Relaxed structures: P63/mmc Mg(10-10) on P21/c La2Si2O7(001)

6 cells of Mg(10-10) on 2 of La2Si2O7(001), with [0001] along [110]; the film is strained by +1.1% and −5.0% in the plane and +1.4% along its normal. The learned potential PET-MAD placed the film on the substrate, for up to three pairs of terminations. DFT then relaxed up to 6 Å on each side of the interface, with the rest of the substrate held and the rest of the film rigid, and the same atoms of each slab alone.

The interface (La24Mg60O84Si24), relaxed in r2SCAN+rVV10:
192
Lattice="5.4243 8.7458 0 -5.4243 8.7458 0 0 0 48" pbc="T T F"
O -1.926 3.251 7.374
O -1.926 11.997 7.374
La -3.741 10.898 7.912
La 1.684 10.898 7.912
O 0.544 3.92 7.998
O 0.544 12.666 7.998
Si -1.016 4.219 8.317
Si -1.016 12.964 8.317
O -1.374 5.777 8.352
O -1.374 14.523 8.352
O -4.178 6.981 9.523
O 1.246 6.981 9.523
O 0.098 1.232 9.586
La -1.108 7.543 9.609
La 4.316 7.543 9.609
O 0.098 9.978 9.586
O -2.484 9.982 9.82
O 2.94 9.982 9.82
O -1.272 3.617 9.862
O -1.272 12.363 9.862
Si -1.139 2.062 10.287
Si -1.139 10.808 10.287
Si -3.954 6.635 11.066
Si 1.471 6.635 11.066
O 1.414 5.079 11.537
O 1.414 13.825 11.537
O -2.571 7.35 11.569
O 2.853 7.35 11.569
O 0.222 7.448 11.791
La -3.961 9.674 11.835
La 1.464 9.674 11.835
O 0.222 16.194 11.791
O -0.895 1.913 11.872
O -0.895 10.659 11.872
Si 1.575 4.435 13.027
O -3.46 11.619 12.964
O 1.965 11.619 12.964
Si 1.575 13.18 13.027
La -1.223 7.076 13.714
La 4.201 7.076 13.714
O -2.616 5.109 13.842
O 2.808 5.109 13.842
O 0.219 4.668 13.908
O 0.219 13.414 13.908
O -2.697 9.041 14.005
O 2.728 9.041 14.005
O 0.138 0.736 14.071
O 0.138 9.482 14.071
La -1.255 2.703 14.198
La -1.255 11.449 14.198
O -4.443 7.246 14.949
O 0.981 7.246 14.949
Si -4.053 8.808 14.885
Si 1.371 8.808 14.885
O -1.645 6.428 16.013
O 3.78 6.428 16.013
La 1.495 5.317 16.069
La 1.495 14.063 16.069
O -2.654 11.843 16.204
O 2.77 11.843 16.204
O -3.883 9.431 16.379
O 1.542 9.431 16.379
O 0.181 3.019 16.461
O 0.181 11.764 16.461
Si -3.879 10.971 16.885
Si 1.545 10.971 16.885
Si -1.358 6.52 17.596
Si -1.358 15.266 17.596
O 0.006 5.727 18.02
O 0.006 14.473 18.02
O -1.354 8.061 18.102
O 4.07 8.061 18.102
O -2.583 5.648 18.277
O 2.841 5.648 18.277
La -1.307 3.428 18.412
La -1.307 12.174 18.412
O -3.592 11.064 18.468
O 1.832 11.064 18.468
O -0.794 1.5 19.532
O -0.794 10.246 19.532
Si -1.184 8.684 19.596
Si 4.24 8.684 19.596
La 1.442 6.043 20.283
La 1.442 14.788 20.283
O 0.049 8.01 20.41
O 0.049 16.756 20.41
O -2.54 8.451 20.476
O 2.884 8.451 20.476
O -0.031 4.078 20.573
O -2.621 12.383 20.639
O 2.803 12.383 20.639
O -0.031 12.824 20.573
La -4.014 10.415 20.767
La 1.41 10.415 20.767
Si -1.388 4.322 21.447
O -1.788 5.882 21.454
Si -1.386 13.041 21.476
O -1.755 14.608 21.604
O 0.897 6.445 22.604
La -1.323 7.783 22.624
La 4.199 7.917 22.584
O 1.116 15.53 22.627
O -0.033 9.961 22.702
O 0.005 1.381 22.83
O -1.236 3.766 22.976
O -2.645 10.084 23.032
O -1.219 12.366 22.956
O 2.825 10.193 23.06
Si -1.237 10.813 23.449
Si -1.238 2.227 23.511
Si 1.309 6.642 24.133
Si -4.191 6.768 24.228
O 2.629 7.56 24.388
O -2.809 7.497 24.704
O 0.08 7.508 24.782
O 0.011 16.474 24.781
O 0.95 14.056 24.87
O 1.689 5.269 24.967
La 1.307 9.838 25.03
O -0.952 10.592 25.011
O -0.955 2.125 25.099
La -4.081 9.846 25.061
O 1.956 11.882 25.962
La 3.903 6.308 26.216
Si 1.266 13.296 26.313
O 1.532 2.955 26.362
Si 1.153 4.523 26.35
O -0.418 4.8 26.498
La -1.343 7.008 26.634
Mg -1.592 3.16 26.739
O -3.036 5.438 27.089
O -0.165 13.32 27.065
O 2.13 5.089 27.525
Mg -3.179 11.688 28.329
Mg 2.206 8.882 28.484
Mg -0.512 10.126 28.613
Mg -3.274 5.902 29.025
Mg -0.457 16.421 28.984
Mg -0.445 13.216 29.167
Mg 2.217 5.981 29.38
Mg -3.183 8.88 29.496
Mg -0.556 1.838 29.564
Mg 2.113 11.673 29.778
Mg -0.49 7.323 29.907
Mg -1.931 11.224 31.228
Mg 0.779 3.925 31.332
Mg 3.407 8.298 31.438
Mg 0.724 9.643 31.505
Mg -1.945 5.235 31.595
Mg 0.754 15.49 31.555
Mg -4.65 9.726 32.343
Mg -1.916 14.061 32.35
Mg 0.739 12.58 32.449
Mg 0.806 6.749 32.531
Mg -1.959 8.256 32.461
Mg 3.489 11.126 32.515
Mg -0.6 4.6 34.304
Mg -3.312 6.058 34.304
Mg 2.112 8.973 34.304
Mg -0.6 10.431 34.304
Mg -3.312 11.888 34.304
Mg -0.6 16.261 34.304
Mg -0.6 1.684 35.266
Mg 2.113 6.057 35.266
Mg -0.6 7.515 35.266
Mg -3.312 8.973 35.266
Mg 2.113 11.888 35.266
Mg -0.6 13.345 35.266
Mg 0.757 3.87 37.078
Mg -1.956 5.328 37.078
Mg 3.469 8.243 37.078
Mg 0.757 9.701 37.078
Mg -1.956 11.158 37.078
Mg 0.757 15.531 37.078
Mg 0.755 6.783 38.02
Mg -1.958 8.241 38.02
Mg -4.67 9.699 38.02
Mg 3.467 11.156 38.02
Mg 0.754 12.614 38.02
Mg -1.958 14.072 38.02
Mg -0.599 4.592 39.884
Mg -3.311 6.05 39.884
Mg 2.114 8.965 39.884
Mg -0.599 10.423 39.884
Mg -3.311 11.88 39.884
Mg -0.599 16.253 39.884
Mg -0.601 1.678 40.755
Mg 2.111 6.051 40.755
Mg -0.601 7.508 40.755
Mg -3.313 8.966 40.755
Mg 2.111 11.881 40.755
Mg -0.601 13.339 40.755

The strained slab of P63/mmc Mg(10-10) alone (Mg60), relaxed in r2SCAN+rVV10:
60
Lattice="5.4243 8.7458 0 -5.4243 8.7458 0 0 0 25.6" pbc="T T F"
Mg -0.598 4.608 6.774
Mg -3.31 6.066 6.774
Mg 2.115 8.981 6.774
Mg -0.598 10.439 6.774
Mg -3.31 11.897 6.774
Mg -0.598 16.27 6.774
Mg -0.598 1.693 7.637
Mg 2.114 6.066 7.637
Mg -0.598 7.523 7.637
Mg -3.31 8.981 7.637
Mg 2.114 11.896 7.637
Mg -0.598 13.354 7.637
Mg 0.757 3.879 9.514
Mg -1.955 5.337 9.514
Mg 3.47 8.252 9.514
Mg 0.757 9.71 9.514
Mg -1.955 11.168 9.514
Mg 0.757 15.54 9.514
Mg 0.758 6.794 10.47
Mg -1.955 8.252 10.47
Mg -4.667 9.71 10.47
Mg 3.47 11.167 10.47
Mg 0.758 12.625 10.47
Mg -1.955 14.083 10.47
Mg -0.6 4.609 12.321
Mg -3.312 6.066 12.321
Mg 2.112 8.982 12.321
Mg -0.6 10.439 12.321
Mg -3.312 11.897 12.321
Mg -0.6 16.27 12.321
Mg -0.6 1.693 13.283
Mg 2.113 6.066 13.283
Mg -0.6 7.524 13.283
Mg -3.312 8.981 13.283
Mg 2.113 11.896 13.283
Mg -0.6 13.354 13.283
Mg 0.757 3.879 15.095
Mg -1.955 5.337 15.095
Mg 3.469 8.252 15.095
Mg 0.757 9.71 15.095
Mg -1.955 11.167 15.095
Mg 0.757 15.54 15.095
Mg 0.755 6.792 16.037
Mg -1.958 8.25 16.037
Mg -4.67 9.707 16.037
Mg 3.467 11.165 16.037
Mg 0.755 12.623 16.037
Mg -1.958 14.08 16.037
Mg -0.599 4.601 17.901
Mg -3.311 6.059 17.901
Mg 2.114 8.974 17.901
Mg -0.599 10.432 17.901
Mg -3.311 11.889 17.901
Mg -0.599 16.262 17.901
Mg -0.601 1.687 18.772
Mg 2.112 6.059 18.772
Mg -0.601 7.517 18.772
Mg -3.313 8.975 18.772
Mg 2.112 11.89 18.772
Mg -0.601 13.347 18.772

The interface (La24Mg60O84Si24), relaxed in r2SCAN+rVV10:
192
Lattice="5.4243 8.7458 0 -5.4243 8.7458 0 0 0 48" pbc="T T F"
O -0.005 4.089 6.959
O -0.005 12.835 6.959
O -2.684 12.591 7.128
O 2.74 12.591 7.128
La 1.495 5.597 7.209
La 1.495 14.343 7.209
Si -1.318 4.247 7.857
Si -1.318 12.992 7.857
O -1.51 5.895 8.094
O -1.51 14.64 8.094
O -1.134 3.49 9.291
O 1.218 6.728 9.256
O -1.134 12.236 9.291
O 1.218 15.474 9.256
O 0.071 1.001 9.545
La -1.241 7.782 9.492
La 4.183 7.782 9.492
O 0.071 9.747 9.545
O -2.416 9.898 9.879
O 3.008 9.898 9.879
Si -1.078 2.062 10.063
Si -1.078 10.808 10.063
Si -4.023 6.577 10.862
Si 1.401 6.577 10.862
O 1.389 5.036 11.335
O 1.389 13.782 11.335
O -2.671 7.328 11.353
O 2.753 7.328 11.353
O 0.139 7.409 11.498
O 0.139 16.154 11.498
O -0.738 2.287 11.639
La -4.012 9.739 11.606
La 1.412 9.739 11.606
O -0.738 11.032 11.639
Si 1.575 4.435 12.84
O -3.46 11.619 12.777
O 1.965 11.619 12.777
Si 1.575 13.18 12.84
La -1.223 7.076 13.527
La 4.201 7.076 13.527
O 0.219 4.668 13.721
O -2.616 5.109 13.655
O 2.808 5.109 13.655
O 0.219 13.414 13.721
O -2.697 9.041 13.818
O 2.728 9.041 13.818
O 0.138 0.736 13.884
O 0.138 9.482 13.884
La -1.255 2.703 14.011
La -1.255 11.449 14.011
Si -4.053 8.808 14.698
Si 1.371 8.808 14.698
O -4.443 7.246 14.762
O 0.981 7.246 14.762
O -1.645 6.428 15.826
O 3.78 6.428 15.826
La 1.495 5.317 15.882
La 1.495 14.063 15.882
O -2.654 11.843 16.017
O 2.77 11.843 16.017
O -3.883 9.431 16.191
O 1.542 9.431 16.191
O 0.181 3.019 16.273
O 0.181 11.764 16.273
Si -3.879 10.971 16.698
Si 1.545 10.971 16.698
Si -1.358 6.52 17.409
Si -1.358 15.266 17.409
O 0.006 5.727 17.833
O 0.006 14.473 17.833
O -1.354 8.061 17.915
O 4.07 8.061 17.915
O -2.583 5.648 18.09
O 2.841 5.648 18.09
La -1.307 3.428 18.225
La -1.307 12.174 18.225
O -3.592 11.064 18.28
O 1.832 11.064 18.28
O -0.794 1.5 19.345
O -0.794 10.246 19.345
Si -1.184 8.684 19.409
Si 4.24 8.684 19.409
La 1.442 6.043 20.096
La 1.442 14.788 20.096
O 0.049 8.01 20.223
O 0.049 16.756 20.223
O -2.54 8.451 20.289
O 2.884 8.451 20.289
O -0.031 4.078 20.386
O -0.031 12.824 20.386
O -2.621 12.383 20.452
O 2.803 12.383 20.452
La -4.014 10.415 20.579
La 1.41 10.415 20.579
Si -1.389 4.334 21.256
O -1.801 5.886 21.303
O 3.623 5.875 21.289
Si -1.389 13.07 21.261
O 0.939 6.553 22.417
La 4.192 7.786 22.431
La -1.259 7.779 22.505
O 0.86 15.1 22.52
O 0.019 1.336 22.551
O 0.012 10.093 22.634
O 2.816 10.238 22.735
O -1.187 3.751 22.782
O -2.618 10.148 22.8
O -1.24 12.461 22.776
Si -1.221 2.184 23.2
Si -1.259 10.918 23.248
Si 1.315 6.827 23.961
Si 1.168 15.427 24.079
O -2.887 7.546 24.241
O 2.602 7.797 24.156
O 0.046 16.557 24.499
O 0.114 7.756 24.552
O 1.626 5.426 24.71
La -4.09 9.68 24.674
La 1.44 9.793 24.664
O -0.98 1.978 24.792
O -1.1 10.759 24.867
O 1.031 14.148 25.073
O 2.044 11.819 25.745
O 1.41 3.21 26.011
Si 1.572 4.852 26.209
Si 1.408 13.209 26.334
La -1.124 3.48 26.588
La -1.743 11.525 26.935
O 0.268 5.423 26.983
O 2.906 5.017 27.099
O -2.807 5.066 27.243
O 0.141 12.817 27.274
Mg 0.159 6.704 28.517
Mg -2.545 8.439 28.86
Mg 0.215 1.005 29.017
Mg 3.033 5.424 29.021
Mg -2.573 5.388 29.222
Mg 0.278 12.634 29.265
Mg 2.899 11.009 29.437
Mg 0.142 9.632 29.919
Mg 2.889 8.173 30.022
Mg 0.059 3.889 30.145
Mg 0.282 15.601 30.128
Mg -2.55 11.23 30.238
Mg -1.238 7.321 31.539
Mg 1.537 6.014 31.752
Mg -3.83 8.961 31.876
Mg 1.58 11.88 31.926
Mg -1.137 13.357 31.898
Mg 4.325 10.336 31.969
Mg 1.535 8.908 32.802
Mg 1.554 3.119 32.927
Mg -1.181 4.564 32.887
Mg 4.268 7.467 32.898
Mg -1.139 10.342 32.85
Mg 1.566 14.784 32.87
Mg 0.206 0.902 34.718
Mg 2.918 5.274 34.718
Mg 0.206 6.732 34.718
Mg -2.506 8.19 34.718
Mg 2.918 11.105 34.718
Mg 0.206 12.563 34.718
Mg 0.207 3.816 35.679
Mg -2.505 5.274 35.679
Mg 2.919 8.189 35.679
Mg 0.207 9.647 35.679
Mg -2.505 11.104 35.679
Mg 0.207 15.477 35.679
Mg 1.563 6.002 37.492
Mg -1.149 7.46 37.492
Mg -3.861 8.918 37.492
Mg 4.275 10.375 37.492
Mg 1.563 11.833 37.492
Mg -1.149 13.291 37.492
Mg 1.561 3.085 38.434
Mg -1.151 4.543 38.434
Mg 4.273 7.458 38.434
Mg 1.561 8.915 38.434
Mg -1.151 10.373 38.434
Mg 1.561 14.746 38.434
Mg 0.208 0.894 40.298
Mg 2.92 5.267 40.298
Mg 0.208 6.724 40.298
Mg -2.504 8.182 40.298
Mg 2.92 11.097 40.298
Mg 0.208 12.555 40.298
Mg 0.206 3.81 41.169
Mg -2.506 5.267 41.169
Mg 2.918 8.183 41.169
Mg 0.206 9.64 41.169
Mg -2.506 11.098 41.169
Mg 0.206 15.471 41.169
